Relaxed structures from a DFT study of these cases:
- N on Si's site near the interface of pseudomorphic Si0.75Ge0.25 on Si(001)
- N on Si's site with added H near the interface of pseudomorphic Si0.75Ge0.25 on Si(001)

They can include metastable forms and reference structures, such as a clean host or a free molecule. Learned potentials proposed many of the starting structures, and made any amorphous part.

A periodic cell (Ge30HSi210, charge -1), relaxed in r2SCAN:
241
Lattice="12.174 0 0 0 12.174 0 0 0 32.9198" pbc="T T T"
Si 7.925 0.595 0.688
Si 11.569 1.851 0.688
Si 3.044 3.029 0.707
Si 6.686 4.284 0.686
Ge 10.348 5.473 0.71
Si 1.833 6.683 0.706
Si 5.471 7.925 0.707
Ge 9.124 9.129 0.715
Ge 0.634 10.307 0.69
Si 4.277 11.565 0.717
Ge 0.018 0.024 2.085
Si 3.665 1.215 2.081
Ge 7.314 2.44 2.08
Si 10.972 3.63 2.101
Si 2.411 4.848 2.058
Si 6.11 6.105 2.053
Si 9.754 7.304 2.119
Si 1.234 8.478 2.106
Si 4.86 9.737 2.089
Si 8.479 10.975 2.088
Ge 4.252 5.494 3.436
Si 7.914 6.706 3.437
Si 1.867 0.608 3.466
Si 5.474 1.796 3.461
Si 9.166 3.026 3.474
Si 0.606 4.272 3.457
Si 11.584 7.892 3.474
Si 3.042 9.133 3.467
Si 6.676 10.35 3.461
Ge 10.313 11.565 3.496
Si 6.091 0 4.839
Si 3.615 7.315 4.84
Si 7.299 8.513 4.791
Si 10.977 9.706 4.829
Si 2.468 10.972 4.825
Si 9.723 1.241 4.892
Ge 1.213 2.432 4.867
Ge 4.872 3.624 4.875
Ge 8.535 4.874 4.853
Si 0.007 6.074 4.855
Si 7.891 0.637 6.222
Si 1.825 6.679 6.224
Ge 5.482 7.881 6.204
Ge 9.138 9.077 6.202
Ge 0.622 10.364 6.223
Si 4.263 11.612 6.201
Si 11.537 1.823 6.269
Si 3.033 3.046 6.282
Si 6.709 4.25 6.262
Si 10.384 5.462 6.25
Si 0 0.024 7.642
Si 3.657 1.221 7.619
Si 7.305 2.436 7.62
Si 10.959 3.647 7.638
Si 2.43 4.874 7.623
Si 6.082 6.05 7.624
Si 9.724 7.246 7.618
Si 1.211 8.495 7.582
Ge 4.883 9.782 7.599
Ge 8.54 10.972 7.613
Si 1.834 0.626 8.989
Si 5.477 1.85 8.98
Si 9.127 3.027 8.996
Si 0.614 4.263 9
Si 4.263 5.442 8.988
Si 7.906 6.646 8.974
Ge 11.557 7.912 9.001
Ge 3.008 9.14 8.999
Si 6.712 10.351 9
Si 10.376 11.572 9.022
Ge 6.117 0.022 10.376
Si 9.732 1.209 10.367
Si 1.252 2.449 10.359
Si 4.867 3.641 10.38
Si 8.487 4.84 10.354
Si 0.025 6.072 10.384
Ge 3.659 7.265 10.406
Ge 7.315 8.5 10.375
Si 10.953 9.758 10.408
Si 2.379 10.982 10.373
Ge 11.589 1.794 11.745
Ge 10.321 5.504 11.735
Si 7.95 0.624 11.786
Si 3.045 3.051 11.757
Si 6.688 4.252 11.751
Si 1.809 6.669 11.79
Si 5.498 7.87 11.792
Si 9.137 9.155 11.777
Si 0.607 10.339 11.767
Ge 4.221 11.575 11.761
Si 3.611 1.237 13.146
Si 7.321 2.45 13.126
Si 2.446 4.86 13.147
Si 9.697 7.332 13.139
Si 1.237 8.521 13.122
Ge 10.955 3.655 13.176
Si 6.094 6.058 13.154
Ge 4.879 9.708 13.18
Si 8.529 10.966 13.151
Si 0.01 12.131 13.161
Si 1.827 0.572 14.516
Ge 5.475 1.826 14.523
Si 9.091 3.068 14.537
Si 0.645 4.254 14.522
Si 4.262 5.473 14.523
Si 7.904 6.696 14.524
Ge 11.553 7.941 14.508
Si 3.017 9.103 14.548
Si 6.73 10.353 14.547
Si 10.352 11.552 14.516
Ge 9.717 1.216 15.909
Ge 1.228 2.414 15.917
Si 4.87 3.677 15.918
Si 8.51 4.884 15.907
Ge 0.016 6.068 15.927
Si 3.654 7.291 15.901
Si 7.309 8.516 15.899
Si 10.945 9.767 15.921
Si 2.431 10.94 15.898
Si 6.084 12.148 15.919
Si 7.877 0.591 17.301
Si 11.555 1.825 17.313
Si 3.074 3.05 17.297
Si 6.693 4.271 17.277
Si 10.323 5.462 17.293
Si 1.861 6.698 17.304
Si 5.477 7.913 17.26
Si 9.127 9.121 17.271
Si 0.606 10.356 17.272
Si 4.253 11.55 17.268
Si 3.664 1.208 18.637
Si 7.293 2.437 18.643
Si 6.076 6.093 18.638
Si 9.738 7.302 18.642
Si 1.222 8.53 18.638
Si 4.863 9.729 18.636
Si 8.51 10.938 18.642
Si 10.946 3.65 18.661
Si 2.441 4.866 18.659
Si 12.173 12.168 18.652
Si 1.834 0.611 20
Si 5.474 1.827 20.012
Si 9.118 3.037 20.012
Si 0.607 4.261 20.011
Si 4.263 5.478 20.018
Si 7.902 6.698 19.997
Si 11.571 7.91 19.998
Si 3.043 9.126 20.009
Si 6.687 10.336 20.004
Si 10.338 11.55 19.999
Si 9.73 1.2 21.359
Si 1.228 2.433 21.365
Si 4.853 3.647 21.381
Si 8.503 4.873 21.36
Si 0.01 6.093 21.367
Si 3.636 7.298 21.38
Si 7.297 8.515 21.371
Si 10.957 9.732 21.365
Si 2.438 10.959 21.362
Si 6.089 12.168 21.362
Si 7.908 0.605 22.729
Si 11.564 1.815 22.697
Si 6.686 4.255 22.731
Si 10.341 5.483 22.697
Si 5.472 7.904 22.731
Si 9.13 9.122 22.728
Si 0.611 10.35 22.723
Si 4.263 11.566 22.724
Si 3.023 3.073 22.756
Si 1.83 6.66 22.757
Si 10.921 3.638 24.022
Si -0.001 0.003 24.086
Si 3.648 1.22 24.075
Si 7.3 2.43 24.094
Si 6.07 6.077 24.097
Si 9.743 7.296 24.088
Si 1.223 8.519 24.075
Si 4.87 9.737 24.086
Si 8.523 10.953 24.087
Si 2.314 4.828 24.174
Si 1.843 0.588 25.442
Si 5.47 1.821 25.44
Si 9.14 3.046 25.436
Si 4.223 5.455 25.425
Si 7.908 6.69 25.445
Si 11.572 7.937 25.442
Si 3.047 9.117 25.447
Si 6.697 10.345 25.448
Si 10.344 11.573 25.45
Si 0.359 4.175 25.633
H 11.221 3.734 26.613
Si 6.089 0.001 26.806
Si 9.75 1.23 26.803
Si 1.266 2.383 26.833
Si 4.88 3.654 26.798
Si 8.537 4.87 26.8
Si 0.009 6.154 26.834
Si 3.668 7.29 26.797
Si 7.315 8.52 26.805
Si 10.958 9.75 26.807
Si 2.441 10.941 26.805
Si 7.921 0.609 28.16
Si 11.581 1.834 28.16
Si 3.076 3.033 28.172
Si 6.705 4.262 28.156
Si 10.362 5.478 28.156
Si 1.848 6.717 28.172
Si 5.487 7.907 28.158
Si 9.137 9.13 28.172
Si 0.614 10.349 28.171
Si 4.263 11.563 28.168
Si 0.001 0.003 29.528
Si 3.666 1.215 29.541
Si 7.309 2.434 29.525
Si 10.969 3.656 29.524
Si 2.44 4.869 29.518
Si 6.086 6.081 29.523
Si 9.732 7.293 29.526
Si 1.229 8.529 29.536
Si 4.877 9.731 29.52
Si 8.527 10.961 29.527
Si 1.831 0.604 30.891
Si 5.489 1.823 30.902
Si 9.139 3.04 30.884
Si 0.619 4.262 30.888
Si 4.259 5.477 30.89
Si 7.904 6.699 30.886
Si 11.563 7.906 30.875
Si 3.06 9.13 30.893
Si 6.698 10.347 30.885
Si 10.358 11.564 30.888
Si 1.227 2.435 32.25
Si 8.5 4.864 32.233
Si 0.024 6.096 32.241
Si 7.276 8.514 32.244
Si 10.956 9.729 32.224
Si 2.481 10.964 32.244
Si 9.748 1.216 32.254
Si 4.863 3.652 32.259
Si 3.654 7.301 32.263
Si 6.097 12.167 32.26

A periodic cell (Ge30HSi210, charge -1), relaxed in r2SCAN:
241
Lattice="12.174 0 0 0 12.174 0 0 0 32.9198" pbc="T T T"
Si 7.907 0.611 0.697
Si 11.556 1.868 0.705
Si 3.021 3.049 0.733
Si 6.671 4.301 0.702
Ge 10.338 5.492 0.728
Si 1.826 6.708 0.729
Si 5.464 7.939 0.714
Ge 9.116 9.147 0.722
Ge 0.624 10.323 0.702
Si 4.261 11.577 0.724
Ge 0.008 0.038 2.098
Si 3.652 1.227 2.092
Ge 7.303 2.455 2.091
Si 10.962 3.647 2.115
Si 2.394 4.867 2.079
Si 6.097 6.122 2.066
Si 9.744 7.323 2.131
Si 1.226 8.499 2.125
Si 4.851 9.75 2.097
Si 8.467 10.99 2.095
Ge 4.243 5.507 3.45
Si 7.905 6.721 3.447
Si 1.86 0.621 3.478
Si 5.464 1.807 3.471
Si 9.157 3.04 3.484
Si 0.594 4.288 3.474
Si 11.576 7.907 3.487
Si 3.037 9.149 3.481
Si 6.667 10.362 3.47
Ge 10.302 11.578 3.504
Si 6.085 0.011 4.846
Si 7.291 8.526 4.8
Si 10.969 9.72 4.838
Si 2.463 10.984 4.835
Si 9.717 1.252 4.899
Ge 1.205 2.444 4.876
Ge 4.865 3.634 4.883
Ge 8.527 4.887 4.861
Si 12.171 6.088 4.868
Si 3.607 7.328 4.85
Si 7.886 0.645 6.228
Si 1.819 6.688 6.231
Ge 5.477 7.89 6.212
Ge 9.132 9.087 6.21
Ge 0.618 10.373 6.229
Si 4.26 11.622 6.208
Si 11.532 1.831 6.276
Si 3.028 3.054 6.288
Si 6.703 4.258 6.269
Si 10.376 5.472 6.26
Si 12.171 0.032 7.648
Si 3.655 1.23 7.625
Si 7.302 2.444 7.624
Si 10.955 3.655 7.643
Si 2.427 4.882 7.628
Si 6.078 6.058 7.631
Si 9.718 7.254 7.625
Si 1.206 8.503 7.588
Ge 4.88 9.79 7.606
Ge 8.536 10.981 7.619
Si 1.833 0.631 8.993
Si 5.477 1.856 8.984
Si 9.125 3.032 8.999
Si 0.613 4.267 9.003
Si 4.26 5.446 8.992
Si 7.902 6.651 8.98
Ge 11.555 7.916 9.005
Ge 3.005 9.145 9.003
Si 6.71 10.356 9.005
Si 10.375 11.576 9.026
Ge 6.117 0.027 10.377
Si 9.732 1.212 10.369
Si 1.253 2.452 10.36
Si 4.867 3.645 10.382
Si 8.487 4.843 10.356
Si 0.027 6.075 10.384
Ge 3.659 7.268 10.408
Ge 7.314 8.504 10.379
Si 10.953 9.761 10.412
Si 2.378 10.985 10.374
Ge 11.592 1.793 11.745
Ge 10.324 5.504 11.734
Si 7.953 0.624 11.786
Si 3.047 3.05 11.757
Si 6.69 4.253 11.752
Si 1.811 6.669 11.791
Si 5.5 7.87 11.793
Si 9.139 9.156 11.778
Si 0.61 10.338 11.768
Ge 4.223 11.574 11.76
Si 3.613 1.235 13.145
Si 7.324 2.448 13.124
Si 2.45 4.86 13.147
Si 9.703 7.331 13.136
Si 1.242 8.52 13.122
Ge 10.958 3.653 13.173
Si 6.098 6.057 13.155
Ge 4.882 9.708 13.18
Si 8.532 10.966 13.151
Si 0.012 12.13 13.16
Si 1.831 0.566 14.514
Ge 5.479 1.819 14.518
Si 9.097 3.063 14.532
Si 0.651 4.25 14.517
Si 4.268 5.47 14.521
Si 7.913 6.692 14.519
Ge 11.559 7.938 14.506
Si 3.024 9.098 14.547
Si 6.735 10.35 14.545
Si 10.357 11.548 14.514
Ge 9.723 1.212 15.905
Ge 1.233 2.409 15.912
Si 4.873 3.668 15.908
Si 8.517 4.878 15.899
Ge 0.024 6.062 15.922
Si 3.664 7.285 15.898
Si 7.322 8.511 15.892
Si 10.95 9.762 15.919
Si 2.436 10.933 15.894
Si 6.089 12.143 15.915
Si 5.496 7.903 17.25
Si 7.885 0.584 17.296
Si 11.563 1.818 17.309
Si 3.081 3.042 17.291
Si 6.7 4.256 17.263
Si 10.331 5.453 17.285
Si 1.871 6.689 17.297
Si 9.135 9.118 17.271
Si 0.613 10.347 17.27
Si 4.258 11.544 17.262
Si 3.668 1.202 18.635
Si 7.303 2.428 18.634
Si 6.09 6.074 18.623
Si 9.745 7.29 18.631
Si 1.231 8.517 18.632
Si 4.884 9.72 18.617
Si 8.521 10.935 18.641
Si 0.007 12.16 18.646
Si 10.953 3.642 18.653
Si 2.45 4.857 18.654
Si 1.839 0.6 19.996
Si 5.487 1.814 20.003
Si 9.127 3.026 20.004
Si 0.614 4.253 20.003
Si 4.277 5.468 20.006
Si 7.914 6.67 19.981
Si 11.575 7.898 19.987
Si 3.069 9.114 19.98
Si 6.697 10.329 19.997
Si 10.352 11.544 19.995
Si 7.297 8.487 21.337
Si 2.471 10.937 21.333
Si 9.743 1.199 21.359
Si 1.224 2.424 21.359
Si 4.877 3.639 21.366
Si 8.521 4.854 21.361
Si 0.004 6.079 21.365
Si 3.66 7.295 21.359
Si 10.963 9.719 21.353
Si 6.098 12.161 21.362
Si 7.923 0.603 22.726
Si 11.566 1.817 22.717
Si 3.046 3.037 22.724
Si 6.701 4.252 22.73
Si 10.349 5.462 22.723
Si 1.835 6.686 22.721
Si 5.481 7.906 22.723
Si 9.126 9.084 22.689
Si 0.646 10.315 22.681
Si 4.272 11.559 22.722
Si 8.49 10.896 24.023
Si 0.071 12.147 24.014
Si 3.654 1.211 24.085
Si 7.304 2.422 24.091
Si 10.963 3.638 24.087
Si 2.439 4.86 24.085
Si 6.086 6.083 24.089
Si 9.74 7.286 24.082
Si 1.226 8.51 24.08
Si 4.879 9.735 24.085
Si 10.471 11.232 25.185
Si 9.104 3.121 25.441
Si 0.617 4.245 25.446
Si 7.904 6.721 25.447
Si 11.579 7.867 25.438
Si 3.051 9.127 25.442
Si 1.831 0.601 25.452
Si 5.472 1.834 25.451
Si 4.259 5.479 25.451
Si 6.695 10.358 25.456
H 10.046 0.304 26.135
Si 6.078 0.012 26.809
Si 1.216 2.428 26.808
Si 4.861 3.659 26.816
Si 8.504 4.913 26.823
Si 0.008 6.061 26.816
Si 3.651 7.306 26.807
Si 7.296 8.54 26.814
Si 10.984 9.661 26.82
Si 2.44 10.953 26.808
Si 9.617 1.554 27.081
Si 7.838 0.638 28.245
Si 11.598 1.89 28.244
Si 3.035 3.053 28.177
Si 6.683 4.273 28.181
Si 10.343 5.493 28.178
Si 1.826 6.703 28.172
Si 5.472 7.923 28.17
Si 9.122 9.149 28.173
Si 0.612 10.362 28.168
Si 4.256 11.577 28.177
Si 12.168 0.005 29.536
Si 3.641 1.232 29.544
Si 2.432 4.883 29.539
Si 6.07 6.098 29.538
Si 9.732 7.319 29.531
Si 1.216 8.535 29.532
Si 4.868 9.747 29.529
Si 8.518 10.97 29.544
Si 7.261 2.467 29.581
Si 10.958 3.7 29.581
Si 1.818 0.623 30.903
Si 5.44 1.852 30.94
Si 9.117 3.058 30.91
Si 0.621 4.299 30.928
Si 4.248 5.495 30.911
Si 7.899 6.709 30.89
Si 11.56 7.926 30.887
Si 3.047 9.14 30.896
Si 6.684 10.363 30.899
Si 10.344 11.589 30.899
Si 10.949 9.75 32.232
Si 2.465 10.974 32.249
Si 6.076 0.01 32.27
Si 9.734 1.235 32.274
Si 1.212 2.452 32.269
Si 4.833 3.676 32.292
Si 8.488 4.883 32.255
Si 0.017 6.128 32.272
Si 3.642 7.32 32.276
Si 7.27 8.527 32.251

A periodic cell (Ge30HSi210, net moment 1 μB), relaxed in r2SCAN:
241
Lattice="12.174 0 0 0 12.174 0 0 0 32.9198" pbc="T T T"
Si 7.909 0.61 0.698
Si 11.559 1.866 0.705
Si 3.023 3.046 0.733
Si 6.673 4.3 0.704
Ge 10.34 5.49 0.729
Si 1.829 6.706 0.73
Si 5.466 7.937 0.714
Ge 9.118 9.146 0.723
Ge 0.625 10.322 0.703
Si 4.264 11.575 0.724
Ge 0.009 0.037 2.098
Si 3.655 1.225 2.092
Ge 7.305 2.454 2.092
Si 10.964 3.645 2.116
Si 2.397 4.865 2.079
Si 6.1 6.121 2.067
Si 9.746 7.322 2.131
Si 1.229 8.498 2.125
Si 4.853 9.749 2.097
Si 8.469 10.988 2.096
Ge 4.245 5.506 3.45
Si 7.907 6.72 3.448
Si 1.861 0.619 3.478
Si 5.466 1.806 3.471
Si 9.159 3.038 3.485
Si 0.596 4.286 3.474
Si 11.577 7.905 3.487
Si 3.039 9.148 3.48
Si 6.668 10.361 3.47
Ge 10.304 11.576 3.505
Si 6.086 0.01 4.847
Si 7.292 8.525 4.8
Si 10.97 9.719 4.838
Si 2.464 10.983 4.836
Si 9.718 1.252 4.9
Ge 1.207 2.443 4.877
Ge 4.867 3.634 4.884
Ge 8.529 4.886 4.861
Si -0.001 6.087 4.867
Si 3.609 7.327 4.851
Si 7.887 0.645 6.229
Si 1.82 6.688 6.232
Ge 5.478 7.889 6.213
Ge 9.133 9.086 6.21
Ge 0.618 10.372 6.23
Si 4.261 11.621 6.209
Si 11.533 1.83 6.276
Si 3.029 3.054 6.289
Si 6.705 4.258 6.268
Si 10.378 5.471 6.259
Si 12.172 0.032 7.647
Si 3.655 1.229 7.625
Si 7.302 2.443 7.625
Si 10.956 3.655 7.643
Si 2.428 4.881 7.628
Si 6.079 6.057 7.63
Si 9.72 7.254 7.625
Si 1.207 8.503 7.589
Ge 4.881 9.79 7.605
Ge 8.537 10.98 7.619
Si 1.833 0.63 8.993
Si 5.477 1.855 8.984
Si 9.126 3.032 8.999
Si 0.613 4.267 9.004
Si 4.261 5.446 8.992
Si 7.903 6.651 8.979
Ge 11.555 7.916 9.005
Ge 3.006 9.144 9.003
Si 6.71 10.356 9.005
Si 10.375 11.576 9.026
Ge 6.117 0.026 10.378
Si 9.732 1.212 10.369
Si 1.252 2.452 10.36
Si 4.867 3.645 10.383
Si 8.487 4.844 10.356
Si 0.026 6.076 10.385
Ge 3.659 7.269 10.408
Ge 7.314 8.504 10.378
Si 10.953 9.761 10.411
Si 2.378 10.985 10.374
Ge 11.591 1.794 11.744
Ge 10.323 5.504 11.734
Si 7.952 0.625 11.786
Si 3.046 3.051 11.757
Si 6.689 4.253 11.752
Si 1.81 6.67 11.791
Si 5.499 7.871 11.793
Si 9.139 9.156 11.778
Si 0.609 10.339 11.768
Ge 4.222 11.574 11.76
Si 3.612 1.235 13.143
Si 7.323 2.449 13.124
Si 2.449 4.86 13.146
Si 9.702 7.332 13.137
Si 1.241 8.52 13.122
Ge 10.958 3.654 13.173
Si 6.097 6.058 13.154
Ge 4.881 9.708 13.179
Si 8.531 10.967 13.15
Si 0.011 12.131 13.16
Si 1.83 0.568 14.514
Ge 5.478 1.821 14.518
Si 9.096 3.064 14.532
Si 0.649 4.25 14.517
Si 4.266 5.47 14.52
Si 7.911 6.693 14.519
Ge 11.557 7.939 14.506
Si 3.023 9.099 14.546
Si 6.733 10.351 14.545
Si 10.355 11.549 14.514
Ge 9.721 1.214 15.904
Ge 1.232 2.41 15.912
Si 4.872 3.669 15.909
Si 8.515 4.879 15.899
Ge 0.022 6.064 15.921
Si 3.662 7.286 15.898
Si 7.32 8.513 15.892
Si 10.949 9.763 15.918
Si 2.435 10.935 15.894
Si 6.087 12.145 15.915
Si 5.493 7.904 17.25
Si 7.883 0.585 17.295
Si 11.56 1.819 17.306
Si 3.079 3.044 17.291
Si 6.698 4.258 17.263
Si 10.33 5.455 17.283
Si 1.868 6.69 17.297
Si 9.133 9.119 17.27
Si 0.611 10.348 17.269
Si 4.256 11.546 17.262
Si 3.666 1.204 18.635
Si 7.3 2.429 18.634
Si 6.088 6.076 18.622
Si 9.743 7.292 18.631
Si 1.229 8.519 18.631
Si 4.881 9.723 18.618
Si 8.519 10.937 18.641
Si 0.005 12.162 18.645
Si 10.951 3.644 18.652
Si 2.448 4.858 18.654
Si 1.836 0.601 19.996
Si 5.484 1.815 20.003
Si 9.125 3.028 20.003
Si 0.611 4.254 20.003
Si 4.274 5.469 20.005
Si 7.912 6.672 19.981
Si 11.574 7.898 19.987
Si 3.065 9.115 19.981
Si 6.695 10.331 19.998
Si 10.35 11.546 19.995
Si 7.294 8.487 21.337
Si 10.962 9.72 21.35
Si 2.468 10.939 21.334
Si 9.741 1.2 21.357
Si 1.221 2.426 21.361
Si 4.875 3.641 21.366
Si 8.52 4.856 21.36
Si 0.003 6.08 21.363
Si 3.658 7.296 21.359
Si 6.096 12.163 21.363
Si 7.922 0.603 22.724
Si 11.562 1.816 22.717
Si 3.044 3.037 22.724
Si 6.699 4.253 22.729
Si 10.348 5.463 22.72
Si 1.833 6.686 22.72
Si 5.48 7.905 22.723
Si 9.124 9.083 22.684
Si 0.645 10.315 22.679
Si 4.269 11.56 22.723
Si 8.488 10.896 24.023
Si 0.066 12.146 24.017
Si 3.652 1.213 24.086
Si 7.302 2.424 24.091
Si 10.963 3.641 24.087
Si 2.439 4.862 24.085
Si 6.086 6.083 24.089
Si 9.74 7.288 24.082
Si 1.226 8.51 24.08
Si 4.876 9.736 24.085
Si 10.464 11.23 25.194
Si 9.102 3.125 25.44
Si 0.616 4.245 25.446
Si 4.259 5.479 25.449
Si 7.902 6.724 25.447
Si 11.581 7.863 25.439
Si 3.049 9.127 25.443
Si 1.829 0.599 25.452
Si 5.47 1.835 25.45
Si 6.694 10.357 25.455
H 10.04 0.3 26.141
Si 6.08 0.014 26.808
Si 1.218 2.429 26.808
Si 4.862 3.659 26.815
Si 8.502 4.917 26.823
Si 0.009 6.058 26.816
Si 3.651 7.306 26.808
Si 7.297 8.54 26.813
Si 10.985 9.657 26.821
Si 2.442 10.952 26.808
Si 9.622 1.56 27.075
Si 7.842 0.639 28.243
Si 11.6 1.89 28.244
Si 3.038 3.052 28.177
Si 6.682 4.273 28.181
Si 10.344 5.49 28.178
Si 1.827 6.703 28.172
Si 5.473 7.921 28.17
Si 9.123 9.146 28.172
Si 0.614 10.359 28.168
Si 4.258 11.576 28.176
Si 12.169 0.005 29.538
Si 3.644 1.23 29.543
Si 2.433 4.883 29.539
Si 6.072 6.098 29.539
Si 9.733 7.318 29.533
Si 1.218 8.533 29.534
Si 4.87 9.746 29.529
Si 8.522 10.971 29.543
Si 7.262 2.467 29.583
Si 10.961 3.701 29.585
Si 1.82 0.62 30.902
Si 5.443 1.85 30.939
Si 9.118 3.056 30.912
Si 0.623 4.3 30.928
Si 4.25 5.493 30.91
Si 7.9 6.708 30.891
Si 11.562 7.925 30.888
Si 3.049 9.139 30.896
Si 6.687 10.361 30.896
Si 10.346 11.587 30.901
Si 10.95 9.749 32.233
Si 2.467 10.972 32.249
Si 6.079 0.008 32.27
Si 9.736 1.233 32.274
Si 1.214 2.451 32.267
Si 4.836 3.675 32.292
Si 8.49 4.883 32.255
Si 0.02 6.127 32.273
Si 3.644 7.319 32.276
Si 7.273 8.527 32.251
